Relaxed surfaces of ZnIr2Al2 (P-3m1)

Miller indices refer to the conventional cell with roughly a = 4.2 Å, c = 5.1 Å. A slab's termination, or an adsorbate's site, needn't be the most stable one. Unless it was free, the lattice is the bulk crystal's, which may come from another functional.

A (01-11) slab (6 Al, 6 Ir and 3 Zn atoms), relaxed in RPBE:
15
Lattice="4.2626 0 0 -2.1313 6.3188 0 0 0 22.1857" pbc="T T F"
Al 2.131 3.797 7.633
Zn 0 0.367 7.656
Ir 0 5.121 7.783
Ir 2.131 1.512 8.628
Al 0 2.994 9.145
Al 0 5.616 10.22
Ir 0 0.749 10.499
Zn 2.131 2.157 11.093
Ir 0 3.564 11.687
Al 2.131 5.016 11.966
Al 0 1.319 13.041
Ir 2.131 2.802 13.558
Ir 2.131 5.512 14.403
Zn 0 3.946 14.53
Al 2.131 0.516 14.553

A (01-11) slab with C added as an adsorbate (12 Al, 1 C, 12 Ir and 6 Zn atoms), relaxed in RPBE with the first 18 atoms held:
31
Lattice="2.1313 6.3188 0 -8.5253 0 0 0 0 22.1857" pbc="T T F"
Zn -4.263 0.367 6.406
Zn 0 0.367 6.406
Al -6.394 3.797 6.383
Al -2.131 3.797 6.383
Ir -4.263 5.121 6.533
Ir 0 5.121 6.533
Ir -6.394 1.512 7.378
Ir -2.131 1.512 7.378
Al -4.263 2.994 7.895
Al 0 2.994 7.895
Al -4.263 5.616 8.97
Al 0 5.616 8.97
Ir -4.263 0.749 9.249
Ir 0 0.749 9.249
Zn -6.394 2.157 9.843
Zn -2.131 2.157 9.843
Ir -4.263 3.564 10.437
Ir 0 3.564 10.437
Al -6.408 5.001 10.744
Al -2.109 5.078 10.74
Al -4.217 1.338 11.833
Al -0.032 1.276 11.77
Ir -6.372 2.75 12.302
Ir -2.151 2.959 12.255
Zn -4.285 4.173 13.128
Ir -6.644 5.486 13.246
Ir -1.877 5.552 13.271
Al -6.414 0.508 13.357
Zn 0.024 3.392 13.549
Al -2.109 1.058 13.612
C 0.002 5.426 13.858

A (01-11) slab with C added as an adsorbate (12 Al, 1 C, 12 Ir and 6 Zn atoms), relaxed in RPBE with the first 18 atoms held:
31
Lattice="2.1313 6.3188 0 -8.5253 0 0 0 0 22.1857" pbc="T T F"
Zn -4.263 0.367 6.406
Zn 0 0.367 6.406
Al -6.394 3.797 6.383
Al -2.131 3.797 6.383
Ir -4.263 5.121 6.533
Ir 0 5.121 6.533
Ir -6.394 1.512 7.378
Ir -2.131 1.512 7.378
Al -4.263 2.994 7.895
Al 0 2.994 7.895
Al -4.263 5.616 8.97
Al 0 5.616 8.97
Ir -4.263 0.749 9.249
Ir 0 0.749 9.249
Zn -6.394 2.157 9.843
Zn -2.131 2.157 9.843
Ir -4.263 3.564 10.437
Ir 0 3.564 10.437
Al -2.133 5.021 10.716
Al -6.392 5.026 10.778
Al -4.197 1.308 11.77
Al -0.05 1.337 11.762
Ir -2.122 2.845 12.308
Ir -6.379 2.744 12.358
Ir -2.094 5.549 13.159
Al -6.362 0.445 13.285
Zn -4.186 3.995 13.288
Zn -0.054 3.975 13.299
Al -2.15 0.631 13.409
Ir -6.419 5.584 13.351
C -6.404 3.764 13.946

A (01-11) slab (12 Al, 12 Ir and 6 Zn atoms), relaxed in RPBE with the first 18 atoms held:
30
Lattice="2.1313 6.3188 0 -8.5253 0 0 0 0 22.1857" pbc="T T F"
Zn -4.263 0.367 6.406
Zn 0 0.367 6.406
Al -6.394 3.797 6.383
Al -2.131 3.797 6.383
Ir -4.263 5.121 6.533
Ir 0 5.121 6.533
Ir -6.394 1.512 7.378
Ir -2.131 1.512 7.378
Al -4.263 2.994 7.895
Al 0 2.994 7.895
Al -4.263 5.616 8.97
Al 0 5.616 8.97
Ir -4.263 0.749 9.249
Ir 0 0.749 9.249
Zn -6.394 2.157 9.843
Zn -2.131 2.157 9.843
Ir -4.263 3.564 10.437
Ir 0 3.564 10.437
Al -6.393 5.02 10.715
Al -2.131 5.021 10.716
Al -4.263 1.317 11.79
Al -0.002 1.316 11.79
Ir -6.395 2.811 12.309
Ir -2.134 2.812 12.309
Ir -6.4 5.51 13.155
Ir -2.136 5.51 13.156
Al -6.398 0.526 13.313
Al -2.136 0.533 13.32
Zn -4.266 3.945 13.288
Zn -0.003 3.944 13.285
